Relaxed structures from a DFT study of O3 adsorbed on W(110), with half a layer of O in threefold hollows (2×1)

They can include metastable forms and reference structures, such as a clean host or a free molecule. Learned potentials proposed many of the starting structures, and made any amorphous part.

A slab (O11W64), relaxed in r2SCAN+rVV10 with the first 32 atoms held:
75
Lattice="10.9511 0 0 -3.6504 10.3248 0 0 0 25" pbc="T T F"
W 0.913 1.291 5
W 3.65 1.291 5
W 6.388 1.291 5
W 9.126 1.291 5
W 0 3.872 5
W 2.738 3.872 5
W 5.476 3.872 5
W 8.213 3.872 5
W -0.913 6.453 5
W 1.825 6.453 5
W 4.563 6.453 5
W 7.301 6.453 5
W -1.825 9.034 5
W 0.913 9.034 5
W 3.65 9.034 5
W 6.388 9.034 5
W 0 0 7.235
W 2.738 0 7.235
W 5.476 0 7.235
W 8.213 0 7.235
W -0.913 2.581 7.235
W 1.825 2.581 7.235
W 4.563 2.581 7.235
W 7.301 2.581 7.235
W -1.825 5.162 7.235
W 0.913 5.162 7.235
W 3.65 5.162 7.235
W 6.388 5.162 7.235
W -2.738 7.744 7.235
W 0 7.744 7.235
W 2.738 7.744 7.235
W 5.476 7.744 7.235
W 0.902 1.301 9.506
W 3.632 1.302 9.452
W 6.367 1.297 9.489
W 9.104 1.299 9.49
W -0.014 3.888 9.502
W 2.718 3.887 9.458
W 5.453 3.881 9.486
W 8.196 3.881 9.488
W -0.929 6.471 9.507
W 1.801 6.468 9.457
W 4.541 6.464 9.495
W 7.286 6.467 9.485
W -1.835 9.044 9.494
W 0.892 9.048 9.455
W 3.624 9.047 9.485
W 6.37 9.046 9.463
W 8.206 0.038 11.748
W 10.89 0.024 11.683
W 5.393 0.126 11.656
W 1.834 2.544 11.705
W 7.24 2.648 11.724
W 9.952 2.62 11.72
W 4.472 2.701 11.653
W 0.906 5.119 11.701
W 6.327 5.232 11.716
W 9.027 5.168 11.726
W 3.543 5.277 11.67
W -0.004 7.696 11.706
W 5.408 7.806 11.682
W 8.077 7.795 11.727
W 2.613 7.861 11.659
W -0.901 10.281 11.701
O 1.397 0.886 12.86
O 9.635 0.932 12.94
O 6.79 0.972 12.874
O 0.514 3.481 12.888
O 8.667 3.535 12.947
O 5.845 3.573 12.88
O -0.435 6.065 12.873
O 4.928 6.178 12.856
O 7.737 6.156 12.931
O -1.37 8.641 12.871
O 4.039 8.695 12.87

A slab (O11W64), relaxed in r2SCAN+rVV10 with the first 32 atoms held:
75
Lattice="10.9511 0 0 -3.6504 10.3248 0 0 0 25" pbc="T T F"
W 0.913 1.291 5
W 3.65 1.291 5
W 6.388 1.291 5
W 9.126 1.291 5
W 0 3.872 5
W 2.738 3.872 5
W 5.476 3.872 5
W 8.213 3.872 5
W -0.913 6.453 5
W 1.825 6.453 5
W 4.563 6.453 5
W 7.301 6.453 5
W -1.825 9.034 5
W 0.913 9.034 5
W 3.65 9.034 5
W 6.388 9.034 5
W 0 0 7.235
W 2.738 0 7.235
W 5.476 0 7.235
W 8.213 0 7.235
W -0.913 2.581 7.235
W 1.825 2.581 7.235
W 4.563 2.581 7.235
W 7.301 2.581 7.235
W -1.825 5.162 7.235
W 0.913 5.162 7.235
W 3.65 5.162 7.235
W 6.388 5.162 7.235
W -2.738 7.744 7.235
W 0 7.744 7.235
W 2.738 7.744 7.235
W 5.476 7.744 7.235
W 0.905 1.299 9.494
W 3.631 1.303 9.455
W 6.363 1.302 9.485
W 9.11 1.3 9.463
W -0.009 3.881 9.506
W 2.721 3.882 9.452
W 5.456 3.876 9.489
W 8.193 3.879 9.49
W -0.926 6.468 9.501
W 1.807 6.467 9.458
W 4.543 6.461 9.485
W 7.285 6.46 9.488
W 0.89 9.048 9.457
W 3.63 9.043 9.495
W 6.375 9.046 9.484
W -1.84 9.051 9.507
W 10.818 0.048 11.727
W 5.353 0.115 11.659
W 8.148 0.06 11.682
W 1.84 2.534 11.701
W 7.297 2.616 11.748
W 9.98 2.602 11.682
W 4.484 2.703 11.656
W 0.924 5.122 11.704
W 6.33 5.226 11.723
W 9.042 5.197 11.719
W 3.561 5.28 11.652
W -0.004 7.697 11.701
W 8.118 7.746 11.725
W 5.418 7.809 11.716
W 2.633 7.854 11.67
W -0.914 10.274 11.706
O 1.37 0.894 12.871
O 6.78 0.948 12.87
O 0.487 3.464 12.859
O 5.88 3.549 12.874
O 8.726 3.51 12.94
O -0.397 6.059 12.888
O 7.757 6.113 12.947
O 4.935 6.15 12.88
O -1.345 8.644 12.873
O 6.828 8.734 12.931
O 4.019 8.756 12.855

A slab (O11W64), relaxed in r2SCAN+rVV10 with the first 32 atoms held:
75
Lattice="10.9511 0 0 -3.6504 10.3248 0 0 0 25" pbc="T T F"
W 0.913 1.291 5
W 3.65 1.291 5
W 6.388 1.291 5
W 9.126 1.291 5
W 0 3.872 5
W 2.738 3.872 5
W 5.476 3.872 5
W 8.213 3.872 5
W -0.913 6.453 5
W 1.825 6.453 5
W 4.563 6.453 5
W 7.301 6.453 5
W -1.825 9.034 5
W 0.913 9.034 5
W 3.65 9.034 5
W 6.388 9.034 5
W 0 0 7.235
W 2.738 0 7.235
W 5.476 0 7.235
W 8.213 0 7.235
W -0.913 2.581 7.235
W 1.825 2.581 7.235
W 4.563 2.581 7.235
W 7.301 2.581 7.235
W -1.825 5.162 7.235
W 0.913 5.162 7.235
W 3.65 5.162 7.235
W 6.388 5.162 7.235
W -2.738 7.744 7.235
W 0 7.744 7.235
W 2.738 7.744 7.235
W 5.476 7.744 7.235
W 9.093 1.283 9.42
W 6.378 9.042 9.438
W 0.893 1.277 9.466
W 3.618 1.308 9.508
W 6.35 1.31 9.506
W 0 3.881 9.498
W 2.719 3.885 9.509
W 5.454 3.895 9.522
W 8.192 3.887 9.45
W -0.911 6.452 9.508
W 1.812 6.461 9.472
W 4.567 6.48 9.487
W 7.293 6.465 9.455
W -1.835 9.036 9.488
W 0.891 9.039 9.47
W 3.642 9.045 9.487
W 10.868 0.09 11.632
W 9.868 2.612 11.601
W 8.151 7.838 11.644
W 2.727 0.015 11.75
W 5.405 0.053 11.683
W 7.281 2.546 11.688
W 6.441 5.151 11.708
W 3.624 5.307 11.674
W 9.061 5.258 11.671
W 0.038 7.717 11.729
W 5.526 7.749 11.695
W 2.672 7.837 11.668
W 4.574 10.299 11.687
W 1.691 2.567 11.752
W 4.421 2.663 11.794
W 0.981 5.138 11.793
O 0.133 3.456 12.834
O 1.283 0.909 12.902
O 6.863 0.898 12.856
O 6.025 3.528 12.887
O -0.481 6.09 12.882
O 5.097 6.163 12.861
O -1.363 8.64 12.861
O 4.095 8.65 12.851
O 4.159 0.954 12.955
O 3.667 3.962 13.265
O 2.221 3.845 13.37

A slab (O11W64), relaxed in rev-vdW-DF2 with the first 32 atoms held:
75
Lattice="10.9873 0 0 -3.6624 10.3589 0 0 0 25.0825" pbc="T T F"
W 0.916 1.295 5.017
W 3.662 1.295 5.017
W 6.409 1.295 5.017
W 9.156 1.295 5.017
W 0 3.885 5.017
W 2.747 3.885 5.017
W 5.494 3.885 5.017
W 8.24 3.885 5.017
W -0.916 6.474 5.017
W 1.831 6.474 5.017
W 4.578 6.474 5.017
W 7.325 6.474 5.017
W -1.831 9.064 5.017
W 0.916 9.064 5.017
W 3.662 9.064 5.017
W 6.409 9.064 5.017
W 0 0 7.259
W 2.747 0 7.259
W 5.494 0 7.259
W 8.24 0 7.259
W -0.916 2.59 7.259
W 1.831 2.59 7.259
W 4.578 2.59 7.259
W 7.325 2.59 7.259
W -1.831 5.179 7.259
W 0.916 5.179 7.259
W 3.662 5.179 7.259
W 6.409 5.179 7.259
W -2.747 7.77 7.259
W 0 7.77 7.259
W 2.747 7.77 7.259
W 5.494 7.77 7.259
W 0.893 1.303 9.523
W 3.639 1.31 9.488
W 6.398 1.305 9.525
W 9.139 1.312 9.485
W -0.01 3.887 9.508
W 2.73 3.89 9.518
W 5.481 3.897 9.517
W 8.221 3.895 9.486
W -0.934 6.49 9.529
W 1.817 6.489 9.509
W 4.559 6.49 9.528
W 7.305 6.493 9.514
W -1.859 9.086 9.528
W 0.891 9.087 9.49
W 3.639 9.083 9.525
W 6.382 9.086 9.486
W 2.726 0.005 11.745
W 5.388 0.084 11.71
W 10.878 0.091 11.702
W 7.343 2.579 11.733
W 4.53 2.653 11.702
W 10.004 2.733 11.688
W 0.869 5.234 11.743
W 9.104 5.237 11.711
W -0.087 7.813 11.715
W 5.398 7.777 11.709
W 4.569 10.346 11.744
W 1.838 2.606 11.783
W 3.598 5.229 11.755
W 6.401 5.182 11.771
W 2.553 7.829 11.755
W 8.028 7.87 11.759
O 1.316 0.923 12.906
O 6.82 0.912 12.894
O 0.441 3.538 12.928
O 6.016 3.492 12.926
O -0.487 6.18 12.904
O 5.058 6.162 12.929
O 7.821 6.167 12.945
O -1.429 8.738 12.909
O 4.057 8.722 12.905
O 3.272 3.538 12.973
O 2.29 6.177 12.967

A slab (O11W64), relaxed in vdW-DF2 with the first 32 atoms held:
75
Lattice="11.2424 0 0 -3.7475 10.5994 0 0 0 25.665" pbc="T T F"
W 0.937 1.325 5.133
W 3.747 1.325 5.133
W 6.558 1.325 5.133
W 9.369 1.325 5.133
W 0 3.975 5.133
W 2.811 3.975 5.133
W 5.622 3.975 5.133
W 8.431 3.975 5.133
W -0.937 6.625 5.133
W 1.873 6.625 5.133
W 4.684 6.625 5.133
W 7.495 6.625 5.133
W -1.874 9.274 5.133
W 0.937 9.274 5.133
W 3.747 9.274 5.133
W 6.558 9.274 5.133
W 0 0 7.428
W 2.811 0 7.428
W 5.622 0 7.428
W 8.431 0 7.428
W -0.937 2.65 7.428
W 1.873 2.65 7.428
W 4.684 2.65 7.428
W 7.495 2.65 7.428
W -1.874 5.299 7.428
W 0.937 5.299 7.428
W 3.747 5.299 7.428
W 6.558 5.299 7.428
W -2.811 7.95 7.428
W 0 7.95 7.428
W 2.811 7.95 7.428
W 5.622 7.95 7.428
W 0.914 1.333 9.75
W 3.724 1.34 9.71
W 9.352 1.342 9.707
W -0.008 3.976 9.732
W 2.794 3.979 9.743
W 5.61 3.987 9.742
W 8.412 3.985 9.707
W 1.861 6.638 9.735
W 7.477 6.645 9.739
W 0.912 9.299 9.711
W 6.529 9.297 9.705
W 6.547 1.336 9.751
W -0.953 6.639 9.754
W 4.667 6.642 9.756
W -1.901 9.297 9.754
W 3.724 9.295 9.751
W 2.809 0 12.025
W 5.508 0.086 11.987
W 11.126 0.086 11.977
W 7.531 2.634 12.008
W 4.63 2.71 11.97
W 10.23 2.807 11.962
W 0.899 5.349 12.014
W 3.686 5.344 12.026
W 6.562 5.292 12.046
W 9.32 5.344 11.983
W -0.076 7.994 11.987
W 2.591 8.015 12.03
W 5.533 7.957 11.982
W 8.187 8.063 12.033
W 4.695 10.58 12.023
W 1.894 2.655 12.061
O 1.341 0.934 13.184
O 6.979 0.919 13.174
O 0.459 3.608 13.212
O 6.171 3.563 13.207
O -0.492 6.321 13.18
O 5.185 6.301 13.208
O 8.02 6.31 13.225
O -1.452 8.935 13.187
O 4.157 8.918 13.185
O 3.361 3.612 13.268
O 2.357 6.322 13.252
